Relaxed structures from a DFT study of I in place of one Ir atom 3.5 Å below the Si-terminated IrSi(011) surface; axes b < a < c

They can include metastable forms, forms that only their symmetry keeps from distorting, and reference structures, such as a clean host or a free molecule. Many lattices were held, and may come from another functional. Learned potentials proposed many of the starting structures, and made any amorphous part.

A slab (1 I, 31 Ir and 32 Si atoms), relaxed in rev-vdW-DF2 with the first 20 atoms held:
64
Lattice="9.0045 0 0 -2.1388 8.7468 0 0 0 24.1" pbc="T T F"
Si 1.628 0.965 5.5
Si 7.384 2.563 5.5
Si 5.061 5.339 5.5
Si 1.812 6.936 5.5
Ir 3.87 0.513 6.288
Ir 8.356 0.492 6.288
Ir 2.784 4.865 6.288
Ir 7.303 4.887 6.288
Ir 0.675 2.987 6.55
Ir 5.194 3.008 6.55
Ir -0.377 7.381 6.55
Ir 4.108 7.36 6.55
Si 6.166 0.937 7.338
Si 2.918 2.535 7.338
Si 0.594 5.311 7.338
Si 6.351 6.908 7.338
Si 2.835 0.018 8.418
Si 8.591 1.615 8.418
Si 6.268 4.391 8.418
Si 3.02 5.989 8.418
Ir -0.473 3.929 9.236
Ir 4.002 3.91 9.243
Ir -1.571 8.288 9.247
Ir 2.954 8.303 9.234
Ir 1.882 2.035 9.462
Ir 6.408 2.064 9.46
Ir 0.852 6.434 9.462
Ir 5.318 6.407 9.472
Si 4.142 1.582 10.221
Si -1.41 5.966 10.212
Si 1.801 4.35 10.258
Si 5.226 8.73 10.254
Si 0.764 0.708 11.343
Si 7.438 3.462 11.333
Si 4.176 5.1 11.329
Si 1.895 7.843 11.353
Ir 5.135 3.032 12.11
Ir -0.395 7.375 12.119
Ir 0.659 3.013 12.166
Ir 4.119 7.387 12.187
Ir 3.067 1.128 12.301
Ir 7.556 1.144 12.341
Ir 6.481 5.506 12.252
Ir 2.001 5.501 12.374
Si 2.969 3.446 13.147
Si 6.418 7.82 13.116
Si 5.285 0.685 13.186
Si -0.312 5.055 13.155
Si -0.36 2.449 14.339
Si 5.517 4.094 14.262
Si 3.083 6.645 14.337
Si -0.1 8.524 14.269
Ir 5.404 6.396 14.843
Ir 2.065 2.173 14.883
Ir 6.368 1.943 15.05
Ir 0.82 6.31 14.978
Ir 4.266 0.084 15.232
Ir 8.816 0.184 15.193
Ir 7.699 4.504 15.242
Si 1.049 4.102 15.723
Si -1.354 6.871 15.831
Si 4.382 8.369 15.783
Si 4.15 2.396 15.938
I 4.267 3.423 18.198

A slab (1 I, 31 Ir and 32 Si atoms), relaxed in rev-vdW-DF2 with the first 20 atoms held:
64
Lattice="9.0045 0 0 -2.1388 8.7468 0 0 0 24.1" pbc="T T F"
Si 1.628 0.965 5.5
Si 7.384 2.563 5.5
Si 5.061 5.339 5.5
Si 1.812 6.936 5.5
Ir 3.87 0.513 6.288
Ir 8.356 0.492 6.288
Ir 2.784 4.865 6.288
Ir 7.303 4.887 6.288
Ir 0.675 2.987 6.55
Ir 5.194 3.008 6.55
Ir -0.377 7.381 6.55
Ir 4.108 7.36 6.55
Si 6.166 0.937 7.338
Si 2.918 2.535 7.338
Si 0.594 5.311 7.338
Si 6.351 6.908 7.338
Si 2.835 0.018 8.418
Si 8.591 1.615 8.418
Si 6.268 4.391 8.418
Si 3.02 5.989 8.418
Ir -0.486 3.937 9.213
Ir 4.008 3.91 9.234
Ir -1.566 8.295 9.245
Ir 2.941 8.309 9.184
Ir 1.884 2.038 9.462
Ir 6.418 2.052 9.451
Ir 0.854 6.427 9.472
Ir 5.319 6.422 9.462
Si 4.147 1.565 10.224
Si -1.419 5.96 10.246
Si 1.804 4.343 10.284
Si 5.224 8.729 10.29
Si 7.526 3.419 11.339
Si 4.248 5.062 11.326
Si 1.989 7.791 11.347
Si 0.828 0.638 11.366
Ir 5.209 2.989 12.085
Ir 0.726 2.937 12.226
Ir -0.309 7.315 12.184
Ir 4.186 7.319 12.249
Ir 3.159 1.064 12.334
Ir 6.557 5.477 12.347
Ir 7.628 1.071 12.41
Ir 2.086 5.428 12.416
Si 5.36 0.638 13.23
Si 3.053 3.377 13.153
Si -0.216 4.998 13.201
Si 6.493 7.769 13.212
Si 5.769 4.01 14.182
Si 3.193 6.656 14.349
Si 0.022 8.471 14.319
Si -0.228 2.357 14.4
Ir 2.205 2.107 14.944
Ir 0.953 6.265 15.019
Ir 6.491 1.918 15.142
Ir 5.45 6.21 15.095
Ir 4.398 0.056 15.314
Ir 8.918 0.093 15.295
Ir 7.877 4.423 15.312
Si 1.214 4.058 15.746
Si 4.501 8.338 15.824
Si 4.296 2.436 15.887
Si -1.206 6.796 15.874
I 4.491 4.896 17.308

A slab (1 I, 31 Ir and 32 Si atoms), relaxed in rev-vdW-DF2 with the first 20 atoms held:
64
Lattice="9.0045 0 0 -2.1388 8.7468 0 0 0 24.1" pbc="T T F"
Si 1.628 0.965 5.5
Si 7.384 2.563 5.5
Si 5.061 5.339 5.5
Si 1.812 6.936 5.5
Ir 3.87 0.513 6.288
Ir 8.356 0.492 6.288
Ir 2.784 4.865 6.288
Ir 7.303 4.887 6.288
Ir 0.675 2.987 6.55
Ir 5.194 3.008 6.55
Ir -0.377 7.381 6.55
Ir 4.108 7.36 6.55
Si 6.166 0.937 7.338
Si 2.918 2.535 7.338
Si 0.594 5.311 7.338
Si 6.351 6.908 7.338
Si 2.835 0.018 8.418
Si 8.591 1.615 8.418
Si 6.268 4.391 8.418
Si 3.02 5.989 8.418
Ir -0.475 3.935 9.233
Ir -1.569 8.278 9.243
Ir 3.996 3.913 9.257
Ir 2.961 8.298 9.251
Ir 1.88 2.029 9.449
Ir 6.412 2.067 9.435
Ir 0.856 6.43 9.482
Ir 5.316 6.404 9.475
Si 4.144 1.584 10.199
Si 1.796 4.347 10.24
Si -1.417 5.972 10.207
Si 5.229 8.734 10.243
Si 0.737 0.72 11.338
Si 7.42 3.498 11.331
Si 4.163 5.121 11.352
Si 1.871 7.859 11.359
Ir 5.131 3.03 12.046
Ir 0.657 3.051 12.089
Ir -0.406 7.403 12.13
Ir 4.106 7.42 12.174
Ir 3.029 1.154 12.252
Ir 7.54 1.19 12.306
Ir 6.457 5.534 12.259
Ir 1.958 5.57 12.373
Si 2.936 3.426 13.089
Si -0.306 5.125 13.13
Si 6.4 7.854 13.114
Si 5.263 0.73 13.165
Si 5.512 4.095 14.209
Si -0.309 2.43 14.288
Si 2.911 6.832 14.345
Si -0.007 8.403 14.303
Ir 5.357 6.436 14.853
Ir 1.998 2.033 14.953
Ir 6.451 1.973 15.011
Ir 3.209 4.582 15.104
Ir 4.264 0.149 15.232
Ir 8.906 0.117 15.186
Ir 7.755 4.606 15.187
Si 0.965 4.116 15.687
Si 4.412 8.427 15.743
Si 4.229 2.53 15.798
Si -1.547 6.763 16.053
I -1.016 7.049 18.462

A slab (1 I, 31 Ir and 32 Si atoms), relaxed in rev-vdW-DF2 with the first 20 atoms held:
64
Lattice="9.0045 0 0 -2.1388 8.7468 0 0 0 24.1" pbc="T T F"
Si 1.628 0.965 5.5
Si 7.384 2.563 5.5
Si 5.061 5.339 5.5
Si 1.812 6.936 5.5
Ir 3.87 0.513 6.288
Ir 8.356 0.492 6.288
Ir 2.784 4.865 6.288
Ir 7.303 4.887 6.288
Ir 0.675 2.987 6.55
Ir 5.194 3.008 6.55
Ir -0.377 7.381 6.55
Ir 4.108 7.36 6.55
Si 6.166 0.937 7.338
Si 2.918 2.535 7.338
Si 0.594 5.311 7.338
Si 6.351 6.908 7.338
Si 2.835 0.018 8.418
Si 8.591 1.615 8.418
Si 6.268 4.391 8.418
Si 3.02 5.989 8.418
Ir -0.478 3.934 9.227
Ir -1.568 8.283 9.243
Ir 2.956 8.305 9.216
Ir 4 3.921 9.259
Ir 6.415 2.065 9.428
Ir 1.888 2.035 9.454
Ir 0.856 6.428 9.465
Ir 5.315 6.417 9.477
Si 4.158 1.58 10.196
Si -1.419 5.96 10.217
Si 1.798 4.355 10.27
Si 5.224 8.74 10.28
Si 0.775 0.687 11.345
Si 7.478 3.44 11.342
Si 4.218 5.089 11.366
Si 1.951 7.817 11.352
Ir 0.709 3.006 12.133
Ir 5.184 2.988 12.063
Ir -0.342 7.36 12.12
Ir 3.087 1.126 12.267
Ir 6.521 5.484 12.296
Ir 4.155 7.367 12.256
Ir 7.599 1.122 12.389
Ir 2.023 5.518 12.431
Si 3.009 3.399 13.124
Si -0.252 5.067 13.148
Si 6.461 7.784 13.141
Si 5.284 0.671 13.245
Si 5.578 4.027 14.248
Si 0.12 8.462 14.209
Si -0.263 2.388 14.327
Si 3.029 6.784 14.393
Ir 5.462 6.371 14.949
Ir 2.068 2.008 14.964
Ir 6.489 1.88 15.06
Ir 0.002 0.065 15.202
Ir 3.292 4.528 15.164
Ir 7.828 4.541 15.232
Ir 4.32 0.04 15.469
Si 1.043 4.065 15.743
Si 4.526 8.354 15.815
Si 4.29 2.457 15.867
Si -1.284 6.75 15.912
I 0.864 7.501 17.544

A slab (1 I, 31 Ir and 32 Si atoms), relaxed in rev-vdW-DF2 with the first 20 atoms held:
64
Lattice="9.0045 0 0 -2.1388 8.7468 0 0 0 24.1" pbc="T T F"
Si 1.628 0.965 5.5
Si 7.384 2.563 5.5
Si 5.061 5.339 5.5
Si 1.812 6.936 5.5
Ir 3.87 0.513 6.288
Ir 8.356 0.492 6.288
Ir 2.784 4.865 6.288
Ir 7.303 4.887 6.288
Ir 0.675 2.987 6.55
Ir 5.194 3.008 6.55
Ir -0.377 7.381 6.55
Ir 4.108 7.36 6.55
Si 6.166 0.937 7.338
Si 2.918 2.535 7.338
Si 0.594 5.311 7.338
Si 6.351 6.908 7.338
Si 2.835 0.018 8.418
Si 8.591 1.615 8.418
Si 6.268 4.391 8.418
Si 3.02 5.989 8.418
Ir -0.499 3.93 9.244
Ir -1.57 8.282 9.171
Ir 2.942 8.3 9.194
Ir 4.009 3.947 9.261
Ir 1.847 2.065 9.421
Ir 6.456 2.038 9.49
Ir 0.826 6.416 9.46
Ir 5.319 6.424 9.477
Si 4.169 1.636 9.986
Si -1.432 5.953 10.337
Si 5.245 8.706 10.338
Si 1.815 4.348 10.358
Si 0.846 0.48 11.305
Si 2.236 7.362 11.256
Si 7.727 3.366 11.434
Si 4.497 4.9 11.425
Ir 0.928 2.828 12.29
Ir -0.051 7.317 12.273
I 3.465 1.07 12.4
Ir 4.355 7.197 12.376
Ir 7.833 0.983 12.472
Ir 5.505 2.968 12.465
Ir 2.219 5.315 12.544
Ir 6.85 5.413 12.535
Si 6.746 7.708 13.343
Si 0.007 4.935 13.407
Si 5.806 0.456 13.568
Si 3.359 3.548 13.58
Si 0.096 2.242 14.504
Si 5.912 3.908 14.615
Si 3.492 6.574 14.574
Si 0.293 8.179 14.619
Ir 5.824 6.227 15.243
Ir 6.854 1.728 15.316
Ir 2.409 1.855 15.256
Ir 1.265 6.094 15.337
Ir -1.899 8.722 15.449
Ir -0.865 4.275 15.505
Ir 2.526 8.644 15.542
Ir 3.703 4.37 15.695
Si 4.661 2.238 16.11
Si 1.389 3.817 16.101
Si -0.957 6.609 16.092
Si 4.825 8.199 16.102

A slab (1 I, 31 Ir and 32 Si atoms), relaxed in rev-vdW-DF2 with the first 20 atoms held:
64
Lattice="9.0045 0 0 -2.1388 8.7468 0 0 0 24.1" pbc="T T F"
Si 1.628 0.965 5.5
Si 7.384 2.563 5.5
Si 5.061 5.339 5.5
Si 1.812 6.936 5.5
Ir 3.87 0.513 6.288
Ir 8.356 0.492 6.288
Ir 2.784 4.865 6.288
Ir 7.303 4.887 6.288
Ir 0.675 2.987 6.55
Ir 5.194 3.008 6.55
Ir -0.377 7.381 6.55
Ir 4.108 7.36 6.55
Si 6.166 0.937 7.338
Si 2.918 2.535 7.338
Si 0.594 5.311 7.338
Si 6.351 6.908 7.338
Si 2.835 0.018 8.418
Si 8.591 1.615 8.418
Si 6.268 4.391 8.418
Si 3.02 5.989 8.418
Ir -0.481 3.917 9.239
Ir -1.562 8.27 9.215
Ir 4.009 3.952 9.281
Ir 2.908 8.337 9.273
Ir 6.419 2.048 9.43
Ir 0.825 6.412 9.392
Ir 1.916 2.051 9.504
Ir 5.296 6.453 9.453
Si 7.373 0.005 10.349
Si 4.159 1.627 10.298
Si 7.518 5.888 10.265
Si 1.797 4.38 10.358
Si 0.863 0.651 11.251
Si 2.047 7.473 11.279
Si 7.623 3.354 11.38
Si 4.372 5.046 11.386
Ir -0.283 7.232 11.915
Ir 5.286 2.795 12.096
Ir 0.886 2.889 12.309
Ir 4.223 7.326 12.365
Ir 7.84 1.019 12.502
Ir 6.666 5.326 12.461
Ir 2.124 5.417 12.598
Si 3.185 3.334 13.107
Si -0.099 5.003 13.346
Si 6.595 7.668 13.254
Si 5.598 0.724 13.354
I 2.689 0.384 13.585
Si 5.69 3.887 14.317
Si 3.207 6.677 14.505
Si 0.06 2.298 14.55
Ir 5.548 6.273 14.98
Ir 6.685 1.814 15.245
Ir 3.415 4.306 15.22
Ir 7.924 4.308 15.361
Ir 0.054 0.016 15.457
Ir 1.04 6.206 15.519
Ir 2.417 8.711 15.558
Si -1.277 6.588 15.825
Ir 2.141 1.896 16.015
Si 4.508 2.39 16.036
Si 4.673 8.242 16.009
Si 1.136 3.962 16.194
Si 0.212 8.323 16.569
